Relaxed point defects in SrZnO2 (Pnma)

Each is one defect in a periodic cell, named by the atoms that it adds and removes. Nearby atoms may have rearranged, and its site needn't be the most stable one. Unless it was free, the lattice is the bulk crystal's, which may come from another functional.

One O vacancy (O47Sr24Zn24, charge +2), loosely relaxed in HSE06:
95
Lattice="-5.8177 -10.0101 0 5.8177 -10.0101 0 -5.8177 0 11.3311" pbc="T T T"
O 1.376 -14.209 0.471
O -4.481 -10.806 0.472
O 1.419 -10.838 0.495
O -4.482 -7.546 0.472
O 1.42 -7.514 0.495
O 1.376 -4.143 0.471
Zn -3.553 -9.176 1.039
Sr -1.132 -17.443 1.358
Sr -1.132 -0.91 1.358
Sr -1.081 -14.192 1.486
Zn 1.757 -12.552 1.469
Zn -4.068 -12.478 1.474
Sr -0.997 -10.893 1.54
Zn 1.805 -9.176 1.492
Sr -0.997 -7.459 1.54
Zn -4.068 -5.874 1.474
Zn 1.757 -5.8 1.469
Sr -1.081 -4.16 1.486
O -2.583 -15.862 2.733
O -2.567 -12.516 2.729
O 3.438 -9.177 2.685
O -2.567 -5.836 2.729
O -2.584 -2.491 2.733
O -2.709 -9.177 2.785
O 0.328 -16.001 2.93
O 0.334 -12.552 2.935
O -5.489 -12.362 2.93
O 0.363 -9.177 2.932
O 0.334 -5.799 2.935
Zn -1.158 -15.857 4.177
Sr -3.98 -14.159 4.174
Zn -1.149 -12.558 4.2
Sr -3.87 -10.912 4.229
Sr 1.776 -10.893 4.189
Zn -1.152 -9.176 4.177
Sr 1.776 -7.459 4.189
Sr -3.87 -7.44 4.229
Zn -1.148 -5.794 4.2
Sr -3.981 -4.194 4.174
Zn -1.158 -2.495 4.177
Zn -7.275 -9.176 4.375
O -1.507 -17.513 5.235
O -1.518 -14.206 5.205
O -1.491 -10.851 5.171
O -7.324 -10.849 5.236
O -1.491 -7.502 5.171
O -1.518 -4.146 5.205
O -4.369 -9.176 6.047
O -4.306 -15.844 6.105
O -4.305 -12.5 6.128
O 1.549 -9.176 6.104
O -4.305 -5.852 6.128
O -4.306 -2.508 6.105
Zn -4.646 -17.511 7.127
Zn -4.653 -14.178 7.139
Zn 1.171 -10.851 7.127
Zn -4.696 -10.83 7.141
Sr -1.838 -9.177 7.131
Zn -4.695 -7.522 7.141
Zn -4.652 -4.174 7.139
Sr -1.831 -15.85 7.172
Sr -7.649 -12.514 7.173
Sr -1.834 -12.526 7.157
Sr -1.834 -5.825 7.156
Sr -7.665 -9.175 7.284
O -6.139 -14.165 8.406
O -0.336 -10.844 8.367
O -0.336 -7.507 8.367
O -6.139 -4.188 8.406
O -6.147 -10.802 8.481
O -6.146 -7.549 8.481
O -3.249 -17.514 8.61
O -3.232 -14.192 8.596
O -9.067 -10.848 8.61
O -3.249 -10.83 8.56
O -3.248 -7.521 8.56
O -3.233 -4.161 8.596
Sr -4.828 -19.186 9.762
Sr -4.75 -15.841 9.83
Sr -4.732 -12.515 9.837
Zn -1.759 -10.853 9.801
Sr -4.651 -9.176 9.839
Zn -1.758 -7.499 9.802
Sr -4.732 -5.838 9.836
Sr -4.751 -2.512 9.83
Zn -7.564 -14.159 9.855
Zn -1.746 -14.204 9.855
Zn -7.61 -10.862 9.908
Zn -7.61 -7.49 9.908
O -7.239 -15.85 10.848
O -1.423 -12.512 10.848
O -1.458 -9.176 10.836
O -7.198 -12.508 10.914
O -7.198 -5.844 10.914
O -7.564 -9.176 11.056

One O vacancy (O47Sr24Zn24, charge +1, atomic moments summing to 0.4 μB), loosely relaxed in HSE06:
95
Lattice="-5.8177 -10.0101 0 5.8177 -10.0101 0 -5.8177 0 11.3311" pbc="T T T"
O 1.384 -14.193 0.463
O -4.462 -10.822 0.467
O 1.383 -10.839 0.469
O -4.462 -7.53 0.466
O 1.384 -7.512 0.469
O 1.384 -4.159 0.462
Zn -3.616 -9.176 1.098
Sr -1.103 -17.476 1.418
Sr -1.103 -0.877 1.418
Sr -1.073 -14.194 1.498
Zn -4.06 -12.498 1.473
Zn 1.757 -12.53 1.47
Sr -1.011 -10.88 1.538
Zn 1.779 -9.176 1.477
Sr -1.011 -7.473 1.538
Zn -4.06 -5.854 1.473
Zn 1.757 -5.822 1.47
Sr -1.073 -4.158 1.499
O -2.573 -15.858 2.725
O -2.567 -12.511 2.731
O 3.327 -9.177 2.697
O -2.566 -5.84 2.731
O -2.573 -2.494 2.725
O -2.67 -9.177 2.776
O 0.335 -15.917 2.928
O 0.341 -12.528 2.939
O -5.483 -12.447 2.928
O 0.342 -9.177 2.932
O 0.341 -5.823 2.94
Zn -1.15 -15.871 4.192
Sr -3.977 -14.174 4.174
Zn -1.144 -12.536 4.205
Sr -3.921 -10.885 4.206
Sr 1.858 -10.845 4.178
Zn -6.933 -9.176 4.205
Zn -1.143 -9.176 4.198
Sr -3.921 -7.468 4.205
Sr 1.857 -7.507 4.178
Zn -1.144 -5.816 4.205
Sr -3.977 -4.179 4.174
Zn -1.151 -2.481 4.192
O -1.532 -17.528 5.22
O -1.515 -14.198 5.206
O -7.35 -10.835 5.221
O -1.518 -10.848 5.191
O -1.517 -7.504 5.191
O -1.516 -4.154 5.205
O -4.307 -15.842 6.107
O -4.317 -12.502 6.129
O -4.312 -9.176 6.109
O 1.501 -9.176 6.117
O -4.317 -5.85 6.128
O -4.307 -2.51 6.108
Zn -4.666 -17.505 7.121
Zn -4.663 -14.18 7.139
Zn 1.151 -10.856 7.121
Zn -4.686 -10.836 7.148
Sr -1.847 -9.177 7.144
Zn -4.686 -7.516 7.148
Zn -4.663 -4.173 7.139
Sr -1.839 -15.855 7.168
Sr -7.657 -12.509 7.168
Sr -1.847 -12.523 7.159
Sr -7.674 -9.175 7.179
Sr -1.847 -5.827 7.159
O -6.148 -14.171 8.408
O -0.342 -10.85 8.382
O -0.342 -7.501 8.381
O -6.149 -4.182 8.407
O -6.157 -10.804 8.46
O -6.156 -7.547 8.461
O -3.255 -17.514 8.595
O -3.241 -14.186 8.6
O -9.073 -10.849 8.595
O -3.251 -10.84 8.588
O -3.25 -7.511 8.588
O -3.242 -4.167 8.6
Sr -4.81 -19.186 9.759
Sr -4.751 -15.843 9.833
Sr -4.752 -12.512 9.84
Zn -1.759 -10.855 9.832
Sr -4.683 -9.176 9.83
Zn -1.758 -7.497 9.832
Sr -4.752 -5.84 9.84
Sr -4.751 -2.509 9.832
Zn -7.573 -14.169 9.863
Zn -1.756 -14.194 9.863
Zn -7.614 -10.848 9.891
Zn -7.614 -7.503 9.892
O -7.225 -15.849 10.87
O -7.214 -12.507 10.902
O -1.408 -12.513 10.87
O -1.432 -9.176 10.854
O -7.214 -5.845 10.903
O -7.552 -9.176 11.035

One O vacancy (O47Sr24Zn24), relaxed in HSE06:
95
Lattice="-5.8177 -10.0101 0 5.8177 -10.0101 0 -5.8177 0 11.3311" pbc="T T T"
O 1.402 -10.849 0.45
O 1.375 -14.193 0.453
O -4.517 -10.815 0.525
O -4.518 -7.537 0.525
O 1.403 -7.504 0.45
O 1.375 -4.159 0.453
Sr -1.228 -17.459 1.418
Sr -1.227 -0.892 1.417
Sr -1.11 -14.163 1.495
Zn -4.134 -12.494 1.497
Zn 1.685 -12.524 1.476
Sr -1.16 -10.832 1.491
Zn 1.691 -9.177 1.477
Sr -1.161 -7.521 1.493
Zn -4.134 -5.859 1.496
Zn 1.685 -5.828 1.476
Sr -1.11 -4.19 1.494
Zn -4.411 -9.176 1.725
O -2.628 -15.829 2.729
O -2.618 -12.515 2.743
O 3.229 -9.177 2.696
O -2.619 -5.836 2.743
O -2.628 -2.522 2.729
O -2.716 -9.178 2.785
O 0.291 -15.826 2.934
O -5.528 -12.535 2.933
O 0.29 -12.494 2.926
O 0.267 -9.178 2.918
O 0.29 -5.858 2.926
Zn -6.746 -9.176 3.99
Zn -1.188 -15.864 4.182
Sr -4.014 -14.199 4.17
Zn -1.182 -12.52 4.192
Sr -3.95 -10.907 4.24
Sr 1.852 -10.822 4.169
Zn -1.213 -9.176 4.186
Sr 1.852 -7.532 4.168
Sr -3.949 -7.446 4.24
Zn -1.182 -5.832 4.192
Sr -4.014 -4.151 4.17
Zn -1.188 -2.488 4.182
O -1.476 -17.548 5.155
O -1.515 -14.186 5.212
O -7.293 -10.813 5.155
O -1.518 -10.848 5.219
O -1.517 -7.503 5.218
O -1.514 -4.167 5.213
O -4.28 -15.863 6.117
O -4.278 -12.524 6.138
O -4.26 -9.177 6.127
O 1.533 -9.177 6.115
O -4.276 -5.828 6.137
O -4.279 -2.491 6.118
Sr -1.796 -15.86 7.149
Zn -4.613 -14.198 7.147
Sr -7.613 -12.502 7.149
Sr -7.595 -9.176 7.064
Zn -4.613 -4.156 7.147
Zn -4.606 -17.53 7.155
Sr -1.795 -12.527 7.165
Zn -4.612 -10.844 7.151
Zn 1.212 -10.833 7.155
Sr -1.783 -9.174 7.162
Zn -4.611 -7.509 7.15
Sr -1.794 -5.83 7.166
O -6.105 -14.178 8.403
O -6.106 -10.84 8.389
O -0.282 -10.846 8.405
O -6.105 -7.512 8.389
O -0.28 -7.507 8.407
O -6.105 -4.175 8.403
O -3.198 -17.52 8.603
O -3.199 -14.199 8.594
O -9.016 -10.842 8.604
O -3.197 -10.849 8.584
O -3.198 -7.504 8.585
O -3.199 -4.154 8.593
Sr -4.711 -15.858 9.849
Zn -7.528 -14.158 9.848
Zn -1.71 -14.205 9.849
Sr -4.701 -12.518 9.835
Zn -7.51 -10.829 9.832
Zn -1.703 -10.844 9.824
Sr -4.697 -9.177 9.837
Zn -7.51 -7.523 9.832
Zn -1.703 -7.507 9.824
Sr -4.7 -5.834 9.835
Sr -4.712 -2.495 9.849
Sr -4.676 -19.187 9.916
O -1.409 -12.525 10.85
O -7.226 -15.837 10.85
O -7.202 -12.497 10.875
O -7.181 -9.176 10.874
O -1.423 -9.176 10.856
O -7.201 -5.856 10.875
